Relaxed structures from a DFT study of gaseous MoO(NH2); name: amidooxomolybdenum

They can include metastable forms and fragments. An ion may have rearranged or come apart. Learned potentials proposed many of the starting structures.

The neutral form of MoO(NH2) (2 H, 1 Mo, 1 N and 1 O atoms, quartet), relaxed in ωB97X-D3(BJ):
5
pbc="F F F"
Mo 0.403 -0.931 -0.65
O 1.718 -1.827 -0.144
N -0.506 0.612 0.131
H -0.306 1.111 0.986
H -1.309 1.035 -0.324

The cation of MoO(NH2) (2 H, 1 Mo, 1 N and 1 O atoms, charge +1, triplet), relaxed in ωB97X-D3(BJ):
5
pbc="F F F"
Mo 0.361 -0.942 -0.706
O 1.656 -1.668 -0.056
N -0.498 0.562 0.089
H -0.211 0.998 0.96
H -1.307 1.05 -0.287

The anion of MoO(NH2) (2 H, 1 Mo, 1 N and 1 O atoms, charge -1, triplet), relaxed in ωB97X-D3(BJ):
5
pbc="F F F"
Mo 0.455 -0.976 -0.521
O 1.857 -1.805 -0.04
N -0.537 0.627 0.109
H -0.399 1.281 0.863
H -1.376 0.872 -0.41
